Relaxed crystal structures

PdS2 (P-3m1), relaxed in r2SCAN+rVV10:
{"group": "P-3m1", "cell": {"a": 3.557, "c": 4.804}, "sites": [["Pd", "1a", 0, 0, 0], ["S", "2d", "1/3", "2/3", 0.2564]]}

PdTeS (P212121), relaxed in r2SCAN+rVV10:
{"group": "P2_12_12_1", "cell": {"a": 5.834, "b": 6.002, "c": 7.86}, "sites": [["Pd", "4a", 0.0371, 0.9853, -0.0066], ["S", "4a", 0.0839, 0.124, 0.4203], ["Te", "4a", 0.8576, 0.8818, 0.6049]]}

PdSe2 (P-3m1), relaxed in r2SCAN+rVV10:
{"group": "P-3m1", "cell": {"a": 3.751, "c": 4.895}, "sites": [["Pd", "1a", 0, 0, 0], ["Se", "2d", "1/3", "2/3", 0.2646]]}

PdSe2 (P2/m), no spin, relaxed in r2SCAN+rVV10:
{"group": "P2/m", "cell": {"a": 4.382, "b": 3.603, "c": 4.587, "beta": 102.31}, "sites": [["Pd", "1a", 0, 0, 0], ["Se", "2n", 0.196, 0.5, 0.7266]]}

PdTeS (Pca21), relaxed in r2SCAN+rVV10:
{"group": "Pca2_1", "cell": {"a": 5.828, "b": 7.949, "c": 5.978}, "sites": [["Pd", "4a", 0.491, 0.2129, 0.988], ["S", "4a", 0.1198, 0.1384, 0.1174], ["Te", "4a", 0.8962, 0.3241, 0.8771]]}
